Relaxed structures from a DFT study of the aqueous equilibrium [Fe(H2O)6]²⁺ + CH2N5⁻ ⇌ [Fe(CH2N5)(H2O)5]⁺ + H2O; ligand, in any protonation state: 5-aminotetrazolate

They can include metastable forms and fragments. Learned potentials proposed many of the starting structures.

A dissolved species (1 C, 1 Fe, 12 H, 5 N and 5 O atoms, charge +1, quintet), relaxed in B3LYP-D4 in a continuum of water:
24
pbc="F F F"
Fe -0.535 -0.585 0.065
N 0.802 2.437 -1.284
C 1.363 1.961 -0.099
N 1.058 0.762 0.419
N 1.769 0.672 1.559
N 2.445 1.77 1.723
N 2.217 2.609 0.695
H 1.112 1.901 -2.099
H 1.02 3.422 -1.438
O -1.542 0.888 -1.169
O 0.505 -1.873 1.537
O 0.512 -1.511 -1.58
O -1.668 0.215 1.742
O -2.142 -1.992 -0.227
H -0.894 1.621 -1.33
H -1.83 0.589 -2.046
H 0.987 -2.642 1.194
H 1.19 -1.262 1.884
H 1.48 -1.554 -1.517
H 0.227 -2.4 -1.849
H -1.144 0.381 2.542
H -2.428 -0.315 2.034
H -2.3 -2.336 -1.121
H -2.203 -2.758 0.365

A dissolved species (1 C, 1 Fe, 10 H, 5 N and 4 O atoms, charge +1, quintet), relaxed in B3LYP-D4 in a continuum of water:
21
pbc="F F F"
Fe 0.819 -0.257 0.589
N -1.696 -1.452 -1.524
C -1.523 -0.128 -1.536
N -2.204 0.797 -2.247
N -1.725 2.028 -1.953
N -0.791 1.864 -1.096
N -0.631 0.555 -0.801
H -2.276 -1.887 -2.235
H -0.938 -1.989 -1.073
O 1.989 1.458 0.066
O 2.346 -0.58 2.131
O 0.699 -2.024 -0.164
O -0.434 0.276 2.232
H -2.956 0.668 -2.924
H 2.571 1.861 0.73
H 1.479 2.188 -0.327
H 3.238 -0.79 1.812
H 2.149 -1.253 2.802
H 1.084 -2.749 0.348
H -1.162 0.901 2.087
H -0.039 0.515 3.086

A dissolved species (1 C, 1 Fe, 12 H, 5 N and 5 O atoms, charge +1, quintet), relaxed in B3LYP-D4 in a continuum of water:
24
pbc="F F F"
Fe 0.648 -0.847 0.378
N -2.376 2.897 -2.126
C -1.771 2.186 -1.118
N -1.002 1.105 -1.303
N -0.584 0.796 -0.064
N -1.065 1.634 0.814
N -1.823 2.532 0.187
H -2.549 2.374 -2.981
H -3.171 3.462 -1.835
O 0.474 -0.223 2.48
O 0.568 -1.207 -1.793
O 2.437 0.358 0.114
O -1.005 -2.216 0.622
O 1.961 -2.495 0.797
H 1.287 0 2.96
H -0.05 0.603 2.442
H 0.045 -0.437 -2.108
H 1.399 -1.192 -2.292
H 3.23 0.029 0.569
H 2.361 1.292 0.369
H -1.884 -1.811 0.537
H -1.03 -2.715 1.455
H 1.972 -2.862 1.696
H 1.929 -3.262 0.202

A dissolved species (1 C, 1 Fe, 12 H, 5 N and 5 O atoms, charge +1, quintet), relaxed in B3LYP-D4 in a continuum of water:
24
pbc="F F F"
Fe 0.008 -0.684 -0.874
N 0.266 2.319 3.633
C 0.281 1.988 2.299
N 0.006 0.771 1.813
N 0.211 0.901 0.492
N 0.584 2.116 0.195
N 0.641 2.838 1.314
H -0.325 1.734 4.217
H 0.161 3.312 3.827
O -0.45 -1.881 0.909
O -0.395 -2.274 -2.278
O -2.088 -0.158 -1.169
O 0.634 0.75 -2.407
O 2.053 -1.33 -0.688
H -0.447 -1.198 1.616
H -1.315 -2.318 0.96
H 0.04 -2.228 -3.144
H -0.258 -3.183 -1.967
H -2.507 0.339 -0.447
H -2.68 -0.907 -1.345
H 0.023 0.933 -3.138
H 0.736 1.595 -1.926
H 2.63 -1.175 -1.454
H 2.193 -2.259 -0.439

A dissolved species (1 C, 1 Fe, 10 H, 5 N and 4 O atoms, charge +1, quintet), relaxed in B3LYP-D4 in a continuum of water:
21
pbc="F F F"
Fe -0.131 0.715 0.556
N 1.27 -1.331 -1.99
C 0.035 -1.698 -1.456
N -0.512 -1.088 -0.39
N -1.694 -1.704 -0.188
N -1.855 -2.612 -1.101
N -0.784 -2.642 -1.917
H 2.045 -1.584 -1.372
H 1.428 -1.76 -2.902
O 1.245 0.634 2.107
O -1.783 0.207 1.872
O -1.155 2.455 0.081
O 1.329 1.26 -0.922
H 0.982 0.682 3.041
H 2.121 1.047 2.038
H -2.158 -0.609 1.478
H -1.593 0 2.801
H -0.673 3.202 -0.311
H -1.786 2.83 0.718
H 2.215 1.516 -0.621
H 1.453 0.481 -1.523

A dissolved species (1 C, 1 Fe, 10 H, 5 N and 4 O atoms, charge +1, quintet), relaxed in B3LYP-D4 in a continuum of water:
21
pbc="F F F"
Fe 0.014 0.881 -0.233
N 0.9 -2.131 1.392
C -0.178 -2.163 0.51
N -0.694 -1.057 -0.052
N -1.696 -1.488 -0.846
N -1.753 -2.782 -0.781
N -0.815 -3.247 0.069
H 1.249 -3.068 1.598
H 0.664 -1.666 2.272
O 1.967 0.282 0.422
O 0.895 1.446 -2.03
O -1.932 1.324 -1.069
O -0.344 2.089 1.412
H 2.463 0.831 1.049
H 1.898 -0.622 0.822
H 0.448 2.081 -2.613
H 1.843 1.659 -2.052
H -2.034 1.941 -1.812
H -2.292 0.463 -1.365
H 0.397 2.425 1.943
H -1.002 2.802 1.365

A dissolved species (1 C, 1 Fe, 10 H, 5 N and 4 O atoms, charge +1, quintet), relaxed in B3LYP-D4 in a continuum of water:
21
pbc="F F F"
Fe -0.099 0.835 0.926
N -0.06 -2.93 -2.906
C 0.283 -1.802 -2.203
N -0.269 -1.427 -1.044
N 0.323 -0.247 -0.776
N 1.178 0.07 -1.713
N 1.182 -0.888 -2.634
H 0.642 -3.257 -3.565
H -0.475 -3.677 -2.355
O 1.113 0.538 2.58
O -1.315 -0.872 1.466
O 1.145 2.422 0.191
O -1.756 2.08 0.871
H -2.553 1.869 1.386
H 1.685 1.255 2.901
H 1.709 2.952 0.777
H -1.301 -1.421 0.649
H -1.646 3.045 0.904
H -2.244 -0.763 1.72
H 0.747 0.098 3.366
H 1.711 2.117 -0.54

A dissolved species with 12 outer waters (1 C, 1 Fe, 36 H, 5 N and 17 O atoms, charge +1, quintet), relaxed in B3LYP-D4 in a continuum of water:
60
pbc="F F F"
Fe 0.374 -0.416 -0.057
N -2.613 4.191 -0.984
C -1.836 3.248 -0.387
N -1.44 2.098 -0.961
N -0.647 1.515 -0.04
N -0.573 2.257 1.022
N -1.304 3.36 0.848
H -3.157 3.885 -1.784
H -3.071 4.874 -0.372
O 0.662 0.023 2.104
O 0.117 -0.844 -2.157
O 2.217 0.593 -0.441
O -1.503 -1.362 0.319
O 1.422 -2.334 0.248
H 1.605 -0.019 2.422
H 0.378 0.96 2.151
H -0.044 -0.068 -2.738
H 0.827 -1.381 -2.587
H 3.008 0.034 -0.283
H 2.309 1.002 -1.342
H -2.187 -1.002 -0.299
H -1.515 -2.344 0.211
H 1.114 -2.803 1.065
H 1.31 -3.004 -0.464
O 0.798 -4.396 -1.555
H -0.049 -4.416 -1.046
H 1.256 -5.222 -1.335
O -1.312 -4.104 0.164
H -2.094 -4.665 0.276
H -0.813 -4.147 1.016
O -0.762 -1.678 3.712
H -0.473 -1.56 4.63
H -0.278 -0.988 3.196
O 1.97 -2.523 -3.231
H 2.855 -2.359 -2.871
H 1.616 -3.271 -2.7
O 3.213 -0.268 2.915
H 3.672 0.569 3.084
H 3.63 -0.632 2.099
O 2.337 1.812 -2.85
H 2.854 1.327 -3.511
H 1.405 1.768 -3.169
O -3.22 -0.098 -1.396
H -2.674 0.72 -1.424
H -3.163 -0.466 -2.291
O -3.777 6.227 0.91
H -3.119 5.981 1.606
H -4.632 5.941 1.264
O 0.309 -3.712 2.314
H 0.799 -4.349 2.855
H -0.081 -3.045 2.939
O -1.767 5.408 2.614
H -1.555 4.622 2.033
H -2.074 5.032 3.453
O -0.341 1.55 -3.422
H -0.867 1.842 -2.63
H -0.879 1.737 -4.205
O 3.936 -1.337 0.489
H 4.692 -1.865 0.194
H 3.13 -1.899 0.38

A dissolved species with 12 outer waters (1 C, 1 Fe, 36 H, 5 N and 17 O atoms, charge +1, quintet), relaxed in B3LYP-D4 in a continuum of water:
60
pbc="F F F"
Fe -0.688 0.231 -0.026
N 1.104 2.87 -1.769
C 1.303 2.732 -0.416
N 0.657 1.857 0.376
N 1.123 2.093 1.62
N 1.982 3.067 1.57
N 2.133 3.495 0.312
H 1.064 1.995 -2.3
H 1.753 3.527 -2.196
O -1.439 1.195 -1.818
O -0.292 -0.846 1.85
O 1.042 -0.792 -0.925
O -2.262 1.226 1.064
O -1.801 -1.56 -0.658
H -1.192 2.122 -1.96
H -2.427 1.141 -1.855
H 0.356 -1.582 1.868
H -1.103 -1.17 2.312
H 1.815 -0.637 -0.326
H 0.887 -1.767 -0.915
H -1.959 1.438 1.985
H -3.053 0.66 1.142
H -2.112 -1.579 -1.601
H -1.233 -2.353 -0.539
O 2.876 -0.383 1.068
H 2.32 0.235 1.574
H 3.777 0.034 1.082
O 1.747 -2.758 1.766
H 2.07 -3.19 2.571
H 2.36 -2.006 1.582
O 5.23 0.962 1.228
H 5.969 0.472 1.621
H 4.998 1.658 1.893
O 1.207 0.277 -3.424
H 1.219 -0.18 -2.548
H 2.068 0.091 -3.827
O -4.037 -0.946 0.757
H -3.321 -1.369 0.223
H -4.837 -1.477 0.626
O -1.009 -0.43 -4.862
H -0.729 -1.017 -5.581
H -0.178 -0.206 -4.37
O -4.092 0.598 -1.858
H -4.214 0.251 -0.954
H -3.828 -0.191 -2.382
O -2.807 -1.499 -3.157
H -3.167 -2.318 -3.528
H -2.154 -1.152 -3.824
O -1.042 1.881 3.403
H -0.995 1.117 3.997
H -0.174 1.888 2.927
O 0.275 -3.382 -0.44
H 0.818 -3.385 0.383
H 0.503 -4.186 -0.929
O 4.384 2.937 2.957
H 3.47 3.06 2.59
H 4.252 2.624 3.864
O -2.631 -1.53 3.102
H -3.249 -1.373 2.351
H -2.738 -2.467 3.324
